Relaxed point defects in CdNaIn3P6S18 (R3)

Each is one defect in a periodic cell, named by the atoms that it adds and removes. Nearby atoms may have rearranged, and its site needn't be the most stable one. Unless it was free, the lattice is the bulk crystal's, which may come from another functional.

P in place of one In atom (Cd2In5Na2P13S36, charge -1, atomic moments summing to 0.6 μB), loosely relaxed in r2SCAN+rVV10:
58
Lattice="-5.3336 -9.238 0 -10.6671 0 0 0 -6.1587 -13.3133" pbc="T T T"
In -7.276 -12.285 -13.274
Na -5.359 -9.259 -13.203
P -6.804 -6.221 -13.014
P -14.27 -12.316 -12.199
P -3.508 -6.196 -12.197
P -8.935 -9.344 -12.081
S -10.53 -14.357 -11.754
S -9.143 -11.367 -11.736
S -10.687 -8.345 -11.658
S -7.093 -7.872 -11.714
S -7.188 -14.397 -11.63
S -14.114 -14.255 -11.582
S -5.36 -11.47 -11.585
S -12.631 -11.315 -11.594
S -3.44 -8.11 -11.6
S -7.264 -10.254 -8.409
S -8.865 -7.329 -8.369
S -5.259 -7.077 -8.376
S -1.929 -7.142 -8.365
S -7.236 -4.124 -8.355
S -14.248 -10.36 -8.314
S -10.688 -10.148 -8.329
S -3.468 -4.168 -8.324
S -10.573 -4.014 -8.342
P -14.211 -12.297 -7.777
P -8.905 -9.277 -7.804
P -3.585 -6.143 -7.777
Cd -10.685 -12.333 -6.703
In -6.974 -12.208 -6.672
In -12.616 -9.184 -6.665
In -7.08 -6.336 -6.683
Na -10.675 -6.176 -6.592
P -8.919 -9.256 -5.57
P -3.549 -6.141 -5.544
P -8.874 -3.122 -5.545
S -12.546 -11.301 -4.998
S -8.825 -11.238 -5.034
S -10.65 -8.411 -4.963
S -7.234 -8.325 -5.002
S -3.589 -8.076 -4.993
S -5.304 -5.239 -4.999
S -8.74 -5.069 -4.989
S -1.94 -5.072 -4.963
S -15.859 -11.39 -4.95
S -12.583 -7.062 -1.751
S -8.843 -7.309 -1.693
S -10.569 -4.033 -1.677
S -1.889 -1.054 -1.667
S -5.329 -7.065 -1.611
S -3.609 -4.18 -1.636
S -7.265 -4.116 -1.636
S -8.681 -1.151 -1.55
S -5.312 -0.867 -1.506
P -8.857 -9.218 -1.09
P -3.521 -6.168 -1.126
P -8.907 -3.095 -1.016
In -12.416 -3.264 -0.049
Cd -10.503 -0.007 -0.014

P in place of one S atom (Cd2In6Na2P13S35, charge +1), relaxed in r2SCAN+rVV10:
58
Lattice="-5.3336 -9.238 0 -10.6671 0 0 0 -6.1587 -13.3133" pbc="T T T"
In -12.33 -15.202 -13.306
Na -5.376 -9.209 -13.212
P -14.283 -12.33 -12.165
P -8.863 -9.2 -12.165
P -3.524 -6.186 -12.176
S -7.169 -14.364 -11.661
P -14.168 -14.386 -11.575
S -10.483 -14.441 -11.564
S -5.355 -11.46 -11.601
S -12.585 -11.4 -11.582
S -8.924 -11.126 -11.592
S -10.62 -8.293 -11.635
S -7.272 -8.133 -11.559
S -3.401 -8.135 -11.621
S -7.247 -10.243 -8.363
S -1.935 -7.153 -8.368
S -7.26 -4.139 -8.399
S -10.599 -3.989 -8.353
S -14.214 -10.356 -8.349
S -10.679 -10.147 -8.32
S -8.865 -7.329 -8.342
S -5.257 -7.11 -8.334
S -3.461 -4.175 -8.327
P -14.219 -12.294 -7.805
P -8.898 -9.276 -7.772
P -3.583 -6.147 -7.774
Cd -10.671 -12.329 -6.723
In -12.613 -9.177 -6.651
In -7.084 -6.356 -6.659
In -6.981 -12.192 -6.641
Na -10.686 -6.165 -6.608
P -8.864 -3.118 -5.567
P -8.928 -9.249 -5.541
P -3.549 -6.131 -5.543
S -15.837 -11.37 -4.962
S -12.531 -11.303 -5.025
S -8.836 -11.235 -5.011
S -10.662 -8.389 -4.961
S -7.243 -8.322 -4.962
S -3.601 -8.065 -4.984
S -5.306 -5.219 -5.012
S -8.748 -5.06 -5.005
S -1.936 -5.074 -4.952
S -8.902 -7.276 -1.65
S -12.577 -7.095 -1.719
S -3.582 -4.216 -1.655
S -7.261 -4.066 -1.689
S -8.809 -1.105 -1.68
S -1.902 -1.041 -1.672
S -5.335 -7.064 -1.645
S -10.586 -4.042 -1.627
S -5.26 -0.903 -1.649
P -8.887 -9.204 -1.089
P -3.565 -6.162 -1.099
P -8.912 -3.064 -1.095
Cd -5.338 -9.25 -0.081
In -7.303 -6.092 -0.003
In -12.43 -3.245 -0.007

P in place of one S atom (Cd2In6Na2P13S35, charge +3), loosely relaxed in r2SCAN+rVV10:
58
Lattice="-5.3336 -9.238 0 -10.6671 0 0 0 -6.1587 -13.3133" pbc="T T T"
In -7.102 -6.22 -13.255
Cd -0.107 -6.209 -13.278
Na -5.523 -9.325 -13.128
P -9.051 -9.335 -12.216
P -3.646 -6.27 -12.187
P -14.544 -12.496 -11.847
S -10.854 -8.464 -11.719
S -3.475 -8.244 -11.716
S -7.341 -14.434 -11.636
S -9.1 -11.255 -11.637
S -14.346 -14.497 -11.499
S -7.479 -8.253 -11.549
S -5.329 -5.391 -11.531
S -5.596 -11.566 -11.445
P -12.828 -11.522 -10.473
S -14.083 -10.434 -9.077
S -12.589 -13.145 -9.037
S -10.643 -4.016 -8.49
S -7.146 -10.229 -8.366
S -12.475 -7.126 -8.39
S -5.141 -7.046 -8.357
S -3.356 -4.141 -8.396
S -10.532 -9.98 -8.265
S -8.617 -7.219 -8.24
P -14.287 -12.303 -8.123
P -3.46 -6.104 -7.787
P -8.715 -9.176 -7.724
Cd -10.444 -12.262 -6.824
Na -10.531 -6.077 -6.655
In -6.944 -12.159 -6.628
In -12.25 -8.867 -6.5
In -6.77 -6.574 -6.481
P -8.724 -2.984 -5.888
P -8.746 -9.217 -5.477
P -3.399 -6.049 -5.544
S -12.375 -11.196 -5.374
S -15.634 -11.17 -5.275
S -8.56 -4.888 -5.271
S -8.757 -11.206 -4.986
S -3.442 -7.979 -4.964
S -5.16 -5.132 -5.032
S -1.769 -5.003 -4.97
S -7.02 -8.395 -4.81
S -10.396 -8.229 -4.841
S -10.655 -4.049 -1.802
S -1.996 -0.915 -1.782
S -7.334 -4.117 -1.696
S -5.353 -1.015 -1.666
S -9.11 -7.283 -1.614
S -8.913 -1.121 -1.635
S -5.313 -7.083 -1.476
S -3.648 -4.299 -1.447
S -12.543 -7.106 -1.312
P -9.042 -9.225 -1.107
P -8.998 -3.119 -1.143
P -3.582 -6.22 -0.789
In -1.787 -2.995 -0.336
In -7.447 -6.168 -0.012

P in place of one S atom (Cd2In6Na2P13S35, charge +2, atomic moments summing to 0.5 μB), loosely relaxed in r2SCAN+rVV10:
58
Lattice="-5.3336 -9.238 0 -10.6671 0 0 0 -6.1587 -13.3133" pbc="T T T"
In -7.449 -12.306 -13.311
Cd -0.108 -6.172 -13.273
In -7.105 -6.168 -13.242
Na -5.514 -9.31 -13.132
P -9.038 -9.297 -12.183
P -3.661 -6.243 -12.175
P -14.548 -12.438 -11.909
S -10.817 -8.399 -11.661
S -3.5 -8.212 -11.664
S -7.347 -14.418 -11.632
S -9.109 -11.223 -11.628
S -14.328 -14.442 -11.515
S -5.618 -11.552 -11.467
S -7.449 -8.225 -11.547
S -5.328 -5.342 -11.522
P -12.843 -11.435 -10.807
S -13.916 -10.617 -9.148
S -7.09 -4.255 -8.548
S -10.533 -4.071 -8.467
S -7.182 -10.235 -8.448
S -12.459 -7.156 -8.36
S -3.344 -4.18 -8.4
S -10.584 -10.02 -8.28
S -8.716 -7.262 -8.32
S -5.098 -7.16 -8.323
P -14.097 -12.455 -8.074
P -8.759 -9.207 -7.774
P -3.46 -6.143 -7.784
Cd -10.541 -12.304 -6.873
In -6.917 -12.168 -6.724
In -6.9 -6.391 -6.643
Na -10.525 -6.08 -6.605
In -12.252 -8.897 -6.475
P -8.743 -2.968 -5.833
P -8.727 -9.209 -5.539
P -3.414 -6.046 -5.549
S -15.682 -11.157 -5.288
S -12.397 -11.181 -5.282
S -8.727 -11.195 -5.056
S -5.183 -5.14 -5.057
S -8.604 -4.862 -5.14
S -7.021 -8.318 -4.951
S -3.435 -7.973 -4.95
S -1.794 -4.983 -4.982
S -10.382 -8.244 -4.859
S -7.359 -4.096 -1.679
S -10.69 -4.025 -1.719
S -1.995 -0.939 -1.748
S -9.077 -7.288 -1.62
S -8.92 -1.104 -1.618
S -5.362 -0.989 -1.65
S -5.34 -7.065 -1.519
S -3.641 -4.265 -1.467
S -12.567 -7.083 -1.35
P -9.031 -9.226 -1.095
P -9.016 -3.094 -1.107
P -3.614 -6.196 -0.838
In -1.816 -2.995 -0.208

S in place of one Na atom (Cd2In6NaP12S37, charge +1), loosely relaxed in r2SCAN+rVV10:
58
Lattice="-5.3336 -9.238 0 -10.6671 0 0 0 -6.1587 -13.3133" pbc="T T T"
In -12.302 -15.272 -13.275
Na -5.31 -9.237 -13.282
P -14.25 -12.31 -12.227
P -8.872 -9.21 -12.212
P -3.521 -6.175 -12.179
S -7.184 -14.356 -11.653
S -14.163 -14.289 -11.671
S -5.322 -11.435 -11.685
S -8.932 -11.149 -11.673
S -10.62 -8.298 -11.662
S -10.504 -14.437 -11.58
S -12.576 -11.376 -11.63
S -7.254 -8.152 -11.618
S -3.387 -8.118 -11.602
S -15.751 -13.039 -8.602
S -7.261 -9.971 -8.549
S -10.687 -10.109 -8.287
S -5.219 -7.081 -8.334
S -7.121 -4.107 -8.302
S -3.446 -4.131 -8.253
S -14.061 -10.251 -8.216
S -9.054 -7.199 -8.238
S -12.491 -6.998 -7.972
P -14.096 -12.227 -7.818
P -8.95 -9.173 -7.782
P -3.68 -6.053 -7.655
In -6.773 -11.912 -7.019
In -7.223 -6.323 -6.623
Cd -5.312 -3.07 -6.611
S -11.358 -5.956 -6.472
In -12.476 -9.313 -6.401
P -8.895 -3.168 -5.578
P -8.858 -9.313 -5.548
P -3.714 -6.29 -5.433
S -8.63 -11.34 -5.189
S -15.889 -11.41 -5.039
S -7.182 -8.355 -4.998
S -8.93 -5.107 -5.006
S -12.547 -11.455 -4.876
S -3.701 -8.214 -4.948
S -5.342 -5.266 -4.855
S -1.992 -5.234 -4.917
S -10.563 -8.597 -4.777
S -8.896 -7.28 -1.668
S -12.553 -7.178 -1.703
S -5.324 -7.071 -1.677
S -3.486 -4.258 -1.744
S -7.26 -4.063 -1.727
S -10.588 -3.99 -1.702
S -8.782 -1.073 -1.662
S -1.908 -1.052 -1.683
S -5.243 -0.924 -1.637
P -8.873 -9.209 -1.097
P -3.542 -6.2 -1.143
P -8.906 -3.05 -1.131
Cd -5.334 -9.242 -0.057
In -7.275 -6.092 -0.029
In -12.402 -3.244 -0.007

S in place of one Na atom (Cd2In6NaP12S37, charge +3), loosely relaxed in r2SCAN+rVV10:
58
Lattice="-5.3336 -9.238 0 -10.6671 0 0 0 -6.1587 -13.3133" pbc="T T T"
In -7.278 -12.267 -13.3
In -12.395 -9.414 -13.305
Na -5.316 -9.253 -13.263
P -14.216 -12.327 -12.2
P -8.862 -9.207 -12.201
P -3.522 -6.184 -12.204
S -7.192 -14.366 -11.652
S -14.131 -14.309 -11.67
S -10.613 -8.296 -11.662
S -10.503 -14.432 -11.627
S -5.285 -11.479 -11.595
S -12.535 -11.393 -11.615
S -8.925 -11.139 -11.637
S -7.245 -8.146 -11.611
S -3.397 -8.123 -11.61
S -7.324 -9.974 -8.51
S -15.908 -13.104 -8.442
S -5.172 -7.059 -8.366
S -14.181 -10.308 -8.26
S -10.76 -10.07 -8.282
S -9.062 -7.179 -8.268
S -7.207 -4.122 -8.331
S -3.425 -4.086 -8.262
S -12.451 -6.997 -8.073
P -14.171 -12.261 -7.784
P -9.008 -9.148 -7.773
P -3.631 -6.019 -7.698
In -6.852 -11.808 -6.859
Cd -10.67 -12.307 -6.695
In -7.173 -6.306 -6.659
S -11.185 -6.097 -6.531
In -12.581 -9.357 -6.443
P -8.903 -9.249 -5.529
P -3.647 -6.267 -5.492
P -8.926 -3.164 -5.537
S -8.756 -11.261 -5.103
S -7.224 -8.298 -4.983
S -3.703 -8.184 -4.972
S -1.799 -5.29 -5.027
S -8.926 -5.122 -5.003
S -12.547 -11.468 -4.898
S -15.886 -11.388 -4.936
S -5.231 -5.217 -4.865
S -10.653 -8.515 -4.791
S -8.838 -7.295 -1.696
S -12.574 -7.176 -1.728
S -5.324 -7.065 -1.654
S -3.477 -4.25 -1.723
S -7.244 -4.089 -1.716
S -10.563 -4.028 -1.679
S -8.767 -1.092 -1.675
S -1.868 -1.066 -1.691
S -5.211 -0.926 -1.719
P -8.837 -9.226 -1.129
P -3.542 -6.19 -1.122
P -8.884 -3.067 -1.124
Cd -5.32 -9.236 -0.046
In -12.28 -9.134 -0.001

S in place of one Na atom (Cd2In6NaP12S37, charge -1), relaxed in r2SCAN+rVV10:
58
Lattice="-5.3336 -9.238 0 -10.6671 0 0 0 -6.1587 -13.3133" pbc="T T T"
In -12.33 -15.281 -13.291
In -12.444 -9.424 -13.302
Na -5.394 -9.229 -13.198
P -14.277 -12.347 -12.174
P -8.916 -9.227 -12.19
P -3.557 -6.204 -12.19
S -10.539 -14.475 -11.584
S -7.23 -14.378 -11.649
S -14.177 -14.331 -11.65
S -5.347 -11.481 -11.617
S -12.583 -11.42 -11.625
S -8.956 -11.164 -11.647
S -10.669 -8.325 -11.643
S -7.316 -8.155 -11.59
S -3.433 -8.146 -11.629
S -7.16 -10.149 -8.466
S -10.326 -3.996 -8.545
S -14.043 -10.347 -8.394
S -10.574 -10.21 -8.363
S -1.927 -7.156 -8.404
S -7.045 -4.127 -8.361
S -9.003 -7.293 -8.309
S -5.221 -7.134 -8.284
S -3.487 -4.2 -8.278
P -14.04 -12.287 -7.861
P -8.86 -9.256 -7.829
P -3.541 -6.167 -7.719
In -6.731 -12.116 -6.854
In -7.202 -6.331 -6.757
In -12.448 -9.112 -6.712
Cd -5.251 -3.166 -6.574
S -11.583 -5.116 -5.896
P -8.849 -9.29 -5.601
P -8.727 -3.054 -5.609
P -3.705 -6.306 -5.451
S -8.651 -11.295 -5.103
S -15.669 -11.189 -5.098
S -12.4 -11.208 -5.063
S -10.54 -8.386 -5.006
S -7.183 -8.334 -5.04
S -3.634 -8.257 -5.041
S -5.452 -5.412 -4.968
S -8.535 -4.922 -4.923
S -2.32 -5.14 -4.445
S -8.912 -7.288 -1.664
S -12.61 -7.171 -1.677
S -7.278 -4.056 -1.684
S -10.621 -4 -1.693
S -1.926 -1.058 -1.683
S -5.265 -0.928 -1.668
S -5.364 -7.085 -1.644
S -3.611 -4.246 -1.601
S -8.816 -1.09 -1.65
P -8.895 -9.22 -1.109
P -3.597 -6.21 -1.083
P -8.94 -3.064 -1.109
In -7.3 -6.105 -0.002
Cd -0.031 -0.024 -0.026

S in place of one Na atom (Cd2In6NaP12S37, charge +2, atomic moments summing to 0.7 μB), loosely relaxed in r2SCAN+rVV10:
58
Lattice="-5.3336 -9.238 0 -10.6671 0 0 0 -6.1587 -13.3133" pbc="T T T"
In -12.285 -15.285 -13.303
In -12.386 -9.413 -13.307
Na -5.306 -9.249 -13.261
P -14.22 -12.324 -12.209
P -8.854 -9.214 -12.199
P -3.515 -6.188 -12.192
S -7.182 -14.368 -11.653
S -14.135 -14.306 -11.674
S -10.604 -8.299 -11.659
S -10.497 -14.437 -11.612
S -5.292 -11.466 -11.628
S -12.542 -11.391 -11.619
S -8.907 -11.151 -11.65
S -7.24 -8.148 -11.611
S -3.382 -8.128 -11.599
S -15.884 -13.066 -8.476
S -7.314 -9.971 -8.521
S -5.205 -7.055 -8.365
S -10.748 -10.071 -8.288
S -9.068 -7.184 -8.274
S -7.205 -4.112 -8.328
S -3.428 -4.101 -8.274
S -14.153 -10.278 -8.234
S -12.485 -7.018 -8.069
P -14.165 -12.239 -7.786
P -8.998 -9.151 -7.775
P -3.655 -6.027 -7.7
In -6.833 -11.816 -6.879
Cd -10.666 -12.303 -6.699
In -7.202 -6.311 -6.65
S -11.241 -6.085 -6.544
In -12.55 -9.348 -6.415
P -8.897 -9.26 -5.533
P -3.669 -6.263 -5.488
P -8.923 -3.164 -5.543
S -8.728 -11.279 -5.126
S -7.213 -8.317 -4.984
S -3.699 -8.177 -4.96
S -1.844 -5.264 -5.033
S -8.942 -5.122 -5.013
S -12.544 -11.478 -4.89
S -15.881 -11.382 -4.946
S -5.262 -5.22 -4.873
S -10.629 -8.54 -4.775
S -8.866 -7.295 -1.679
S -12.552 -7.177 -1.717
S -5.318 -7.066 -1.664
S -3.476 -4.255 -1.722
S -7.24 -4.083 -1.71
S -10.566 -4.023 -1.677
S -8.768 -1.09 -1.661
S -1.876 -1.067 -1.683
S -5.217 -0.935 -1.674
P -8.844 -9.224 -1.114
P -3.533 -6.199 -1.13
P -8.889 -3.069 -1.122
Cd -15.985 -9.241 -0.052
In -7.268 -6.11 -0.006

S in place of one Cd atom (CdIn6Na2P12S37, charge +2), loosely relaxed in r2SCAN+rVV10:
58
Lattice="-5.3336 -9.238 0 -10.6671 0 0 0 -6.1587 -13.3133" pbc="T T T"
In -12.444 -15.328 -13.282
In -12.331 -9.678 -13.14
P -14.331 -12.421 -12.188
P -8.867 -9.253 -12.197
P -3.588 -6.326 -12.197
S -7.068 -14.565 -11.807
S -14.329 -14.39 -11.669
S -5.381 -11.49 -11.66
S -8.899 -11.209 -11.716
S -3.426 -8.248 -11.652
S -7.249 -8.191 -11.62
S -10.458 -14.521 -11.521
S -12.625 -11.582 -11.503
S -10.639 -8.442 -11.54
S -7.211 -10.217 -8.385
S -10.645 -10.117 -8.361
S -8.829 -7.298 -8.369
S -1.924 -7.116 -8.386
S -10.557 -3.978 -8.36
S -14.201 -10.339 -8.347
S -5.245 -7.089 -8.304
S -7.213 -4.122 -8.345
S -3.449 -4.146 -8.327
P -14.188 -12.275 -7.795
P -8.862 -9.244 -7.805
P -3.569 -6.122 -7.765
Cd -10.658 -12.298 -6.711
In -6.946 -12.172 -6.668
In -12.598 -9.159 -6.679
In -7.077 -6.32 -6.644
Na -10.654 -6.145 -6.629
P -8.91 -9.226 -5.568
P -8.852 -3.086 -5.555
P -3.512 -6.109 -5.534
S -15.829 -11.332 -4.97
S -12.518 -11.266 -5.02
S -8.806 -11.213 -5.031
S -10.65 -8.373 -4.994
S -7.237 -8.299 -4.955
S -3.558 -8.043 -4.983
S -5.273 -5.208 -4.977
S -8.739 -5.031 -4.989
S -1.896 -5.049 -4.96
S -5.328 -7 -1.777
S -7.302 -3.938 -1.803
S -5.161 -0.912 -1.753
S -12.548 -7.197 -1.661
S -10.652 -3.955 -1.697
S -8.965 -7.197 -1.599
S -3.446 -4.252 -1.638
S -8.93 -1.032 -1.635
S -1.75 -0.867 -1.515
P -8.935 -9.115 -1.08
P -3.539 -6.211 -1.12
P -8.972 -3.001 -1.129
In -7.202 -5.944 -0.167
Na -5.342 -3.076 -0.017
S -0.433 -0.024 -0.016

S in place of one Cd atom (CdIn6Na2P12S37, charge -2), relaxed in r2SCAN+rVV10:
58
Lattice="-5.3336 -9.238 0 -10.6671 0 0 0 -6.1587 -13.3133" pbc="T T T"
S -6.175 -14.428 -12.621
P -13.973 -12.219 -12.267
P -8.712 -9.264 -12.282
P -3.596 -6.253 -12.049
S -8.64 -11.234 -11.827
S -5.035 -11.295 -11.734
S -12.302 -11.218 -11.747
S -10.392 -8.324 -11.682
S -7.106 -8.19 -11.703
S -3.337 -8.215 -11.66
S -13.828 -14.107 -11.582
S -5.308 -5.398 -11.524
S -2.147 -5.144 -11.064
S -14.299 -10.449 -8.353
S -7.356 -10.322 -8.372
S -10.678 -4.076 -8.357
S -10.774 -10.213 -8.32
S -8.951 -7.397 -8.346
S -5.37 -7.207 -8.282
S -2.054 -7.24 -8.329
S -3.617 -4.259 -8.264
S -7.325 -4.209 -8.319
P -14.306 -12.373 -7.786
P -8.999 -9.343 -7.776
P -3.705 -6.24 -7.73
In -7.094 -12.28 -6.671
Cd -5.469 -3.135 -6.67
In -12.731 -9.255 -6.644
In -7.199 -6.402 -6.634
Na -10.78 -6.254 -6.613
P -8.997 -3.178 -5.553
P -9.026 -9.319 -5.542
P -3.65 -6.211 -5.505
S -12.674 -11.355 -4.996
S -5.31 -11.425 -4.985
S -8.932 -11.303 -5.018
S -10.758 -8.469 -4.958
S -7.353 -8.378 -4.951
S -5.401 -5.287 -4.989
S -8.876 -5.121 -4.981
S -2.021 -5.145 -4.974
S -3.661 -8.137 -4.931
S -4.98 -6.964 -1.903
S -3.246 -4.136 -1.751
S -10.404 -3.981 -1.762
S -7.081 -3.984 -1.844
S -1.885 -1.019 -1.762
S -12.296 -7.077 -1.707
S -8.791 -1.026 -1.67
S -8.837 -7.217 -1.584
S -5.147 -0.812 -1.621
P -3.309 -6.099 -1.209
P -8.751 -2.994 -1.2
P -8.736 -9.148 -1.021
In -6.89 -6.073 -0.232
In -12.394 -9.123 -0.083
In -12.168 -3.031 -0.075
Na -5.163 -3.032 -0.107

S in place of one Cd atom (CdIn6Na2P12S37, charge +1, atomic moments summing to 0.7 μB), loosely relaxed in r2SCAN+rVV10:
58
Lattice="-5.3336 -9.238 0 -10.6671 0 0 0 -6.1587 -13.3133" pbc="T T T"
In -12.488 -15.323 -13.297
In -12.288 -9.672 -13.103
P -14.324 -12.416 -12.201
P -8.853 -9.282 -12.195
P -3.623 -6.311 -12.204
S -7.119 -14.531 -11.843
S -8.848 -11.251 -11.755
S -14.353 -14.387 -11.697
S -5.372 -11.488 -11.669
S -7.243 -8.199 -11.624
S -3.427 -8.221 -11.635
S -10.503 -14.51 -11.545
S -12.615 -11.598 -11.497
S -10.604 -8.513 -11.491
S -7.221 -10.224 -8.37
S -1.914 -7.13 -8.375
S -14.213 -10.341 -8.335
S -10.649 -10.134 -8.315
S -8.84 -7.306 -8.349
S -5.241 -7.087 -8.322
S -3.437 -4.153 -8.333
S -7.219 -4.124 -8.346
S -10.555 -3.986 -8.348
P -14.188 -12.275 -7.783
P -8.87 -9.251 -7.779
P -3.565 -6.128 -7.775
Cd -10.654 -12.303 -6.71
In -6.944 -12.177 -6.66
In -12.596 -9.168 -6.668
In -7.07 -6.313 -6.655
Na -10.66 -6.153 -6.609
P -8.85 -3.091 -5.551
P -8.901 -9.222 -5.548
P -3.519 -6.107 -5.545
S -15.827 -11.343 -4.957
S -12.519 -11.271 -5.008
S -8.792 -11.206 -5.009
S -10.64 -8.372 -4.97
S -7.223 -8.288 -4.953
S -3.562 -8.042 -4.992
S -5.272 -5.19 -5.009
S -8.737 -5.037 -4.987
S -1.904 -5.047 -4.961
S -5.292 -6.913 -1.832
S -7.275 -3.915 -1.811
S -5.212 -0.911 -1.75
S -12.533 -7.166 -1.657
S -10.627 -3.97 -1.683
S -8.956 -7.209 -1.637
S -3.394 -4.195 -1.598
S -8.941 -1.037 -1.636
S -1.817 -0.913 -1.518
P -8.973 -9.119 -1.096
P -3.526 -6.171 -1.13
P -8.955 -3.004 -1.124
In -7.157 -5.957 -0.215
Na -5.328 -3.073 -0.001
S -0.516 -0.036 -0.047

S in place of one Cd atom (CdIn6Na2P12S37, charge -1, atomic moments summing to 0.7 μB), relaxed in r2SCAN+rVV10:
58
Lattice="-5.3336 -9.238 0 -10.6671 0 0 0 -6.1587 -13.3133" pbc="T T T"
S -6.087 -14.476 -12.498
P -14.012 -12.199 -12.28
P -8.696 -9.26 -12.285
P -3.631 -6.318 -12.07
S -8.591 -11.224 -11.828
S -14.008 -14.155 -11.676
S -12.313 -11.316 -11.693
S -5.058 -11.271 -11.733
S -7.105 -8.149 -11.716
S -10.399 -8.381 -11.65
S -3.34 -8.244 -11.615
S -5.302 -5.361 -11.561
S -7.563 -14.298 -11.131
S -14.311 -10.444 -8.35
S -7.358 -10.319 -8.364
S -8.958 -7.396 -8.353
S -10.691 -4.073 -8.358
S -10.777 -10.214 -8.324
S -5.369 -7.19 -8.306
S -2.045 -7.228 -8.347
S -7.341 -4.212 -8.341
S -3.604 -4.25 -8.272
P -14.315 -12.373 -7.791
P -9.003 -9.34 -7.775
P -3.699 -6.234 -7.745
In -7.087 -12.27 -6.652
In -12.725 -9.254 -6.657
Cd -5.468 -3.142 -6.687
In -7.202 -6.411 -6.644
Na -10.783 -6.248 -6.613
P -8.995 -3.179 -5.557
P -9.028 -9.314 -5.541
P -3.651 -6.214 -5.521
S -12.668 -11.356 -5.012
S -5.302 -11.425 -4.968
S -8.931 -11.298 -5.013
S -10.765 -8.464 -4.964
S -3.672 -8.144 -4.953
S -5.405 -5.292 -5.004
S -8.871 -5.122 -4.987
S -2.029 -5.149 -4.97
S -7.355 -8.378 -4.942
S -4.984 -6.95 -1.877
S -7.072 -3.95 -1.864
S -12.293 -7.064 -1.694
S -3.229 -4.114 -1.729
S -10.395 -4.005 -1.746
S -8.819 -1.027 -1.685
S -1.811 -0.981 -1.667
S -5.122 -0.812 -1.678
S -8.781 -7.223 -1.469
P -3.304 -6.079 -1.209
P -8.751 -2.994 -1.202
P -8.735 -9.182 -1.016
In -6.825 -6.005 -0.239
In -12.403 -9.155 -0.141
Na -5.162 -3.004 -0.116
In -12.133 -3.091 -0.047

S in place of one In atom (Cd2In5Na2P12S37, charge +1), loosely relaxed in r2SCAN+rVV10:
58
Lattice="-5.3336 -9.238 0 -10.6671 0 0 0 -6.1587 -13.3133" pbc="T T T"
In -7.326 -12.23 -13.31
In -12.378 -9.447 -13.274
Na -5.382 -9.281 -13.289
P -3.589 -6.218 -12.296
P -8.863 -9.19 -12.202
P -14.228 -12.336 -12.101
S -10.71 -14.407 -11.858
S -13.998 -14.351 -11.682
S -7.359 -14.341 -11.659
S -10.647 -8.28 -11.673
S -3.504 -8.117 -11.663
S -5.335 -11.558 -11.556
S -8.94 -11.125 -11.621
S -7.268 -8.141 -11.606
S -12.587 -11.347 -11.518
S -7.22 -10.227 -8.365
S -5.246 -7.059 -8.366
S -1.916 -7.14 -8.364
S -14.235 -10.344 -8.301
S -10.657 -10.131 -8.326
S -8.847 -7.311 -8.345
S -3.446 -4.153 -8.313
S -7.224 -4.115 -8.346
S -10.558 -4.003 -8.328
P -14.196 -12.282 -7.764
P -8.876 -9.261 -7.782
P -3.565 -6.131 -7.773
Cd -10.666 -12.317 -6.709
In -6.95 -12.181 -6.652
In -12.591 -9.18 -6.658
In -7.07 -6.331 -6.661
Na -10.664 -6.166 -6.592
P -8.898 -9.245 -5.552
P -3.529 -6.127 -5.539
P -8.853 -3.109 -5.536
S -12.518 -11.292 -4.996
S -8.816 -11.232 -5.024
S -10.631 -8.394 -4.954
S -7.21 -8.319 -4.976
S -3.551 -8.059 -4.966
S -5.285 -5.226 -4.998
S -8.732 -5.056 -4.98
S -1.912 -5.068 -4.956
S -15.834 -11.365 -4.943
S -8.863 -7.261 -1.737
S -3.42 -4.358 -1.703
S -7.273 -4.099 -1.711
S -10.6 -3.985 -1.689
S -8.765 -1.1 -1.712
S -2.007 -1.105 -1.732
S -5.279 -7.119 -1.623
S -5.419 -0.787 -1.601
S -12.418 -7.209 -1.441
P -8.901 -9.179 -1.182
P -8.908 -3.046 -1.123
P -3.556 -6.234 -0.992
Cd -10.602 -0.063 -0.071
S -12.215 -8.974 -0.017

S in place of one In atom (Cd2In5Na2P12S37, charge -1), loosely relaxed in r2SCAN+rVV10:
58
Lattice="-5.3336 -9.238 0 -10.6671 0 0 0 -6.1587 -13.3133" pbc="T T T"
In -7.178 -12.23 -13.243
S -6.287 -6.312 -13.192
Na -5.524 -9.091 -13.129
P -14.265 -12.375 -12.211
P -3.367 -6.226 -12.247
S -10.446 -14.31 -12.075
P -8.98 -9.387 -12.144
S -9.139 -11.382 -11.764
S -10.756 -8.413 -11.754
S -7.117 -14.403 -11.629
S -14.125 -14.289 -11.599
S -12.618 -11.367 -11.609
S -5.312 -11.429 -11.595
S -3.454 -8.108 -11.641
S -7.481 -8.469 -11.304
S -1.948 -7.12 -8.365
S -5.286 -7.042 -8.374
S -14.257 -10.339 -8.312
S -7.278 -10.253 -8.347
S -10.698 -10.123 -8.32
S -8.895 -7.303 -8.317
S -7.263 -4.108 -8.342
S -3.48 -4.144 -8.322
S -10.602 -3.984 -8.318
P -14.233 -12.273 -7.766
P -8.918 -9.257 -7.773
P -3.602 -6.117 -7.78
Cd -10.699 -12.312 -6.712
In -12.63 -9.161 -6.666
In -7.106 -6.314 -6.662
In -6.988 -12.179 -6.623
Na -10.702 -6.142 -6.58
P -8.94 -9.23 -5.546
P -3.57 -6.119 -5.547
P -8.884 -3.093 -5.534
S -12.549 -11.276 -5.003
S -8.863 -11.208 -4.997
S -10.672 -8.369 -4.961
S -7.245 -8.31 -4.988
S -3.617 -8.057 -5.01
S -5.322 -5.215 -4.999
S -8.759 -5.039 -4.975
S -1.964 -5.045 -4.956
S -15.859 -11.352 -4.929
S -12.639 -6.971 -1.887
S -10.555 -4.118 -1.758
S -1.776 -1.089 -1.751
S -10.523 -9.988 -1.679
S -8.709 -7.283 -1.72
S -7.233 -4.119 -1.652
S -5.346 -7.067 -1.623
S -3.717 -4.129 -1.566
S -8.67 -1.207 -1.648
P -8.659 -9.191 -1.172
P -3.553 -6.15 -1.152
P -8.916 -3.13 -1.089
Cd -15.682 -9.261 -0.056
In -12.396 -3.401 -0.122
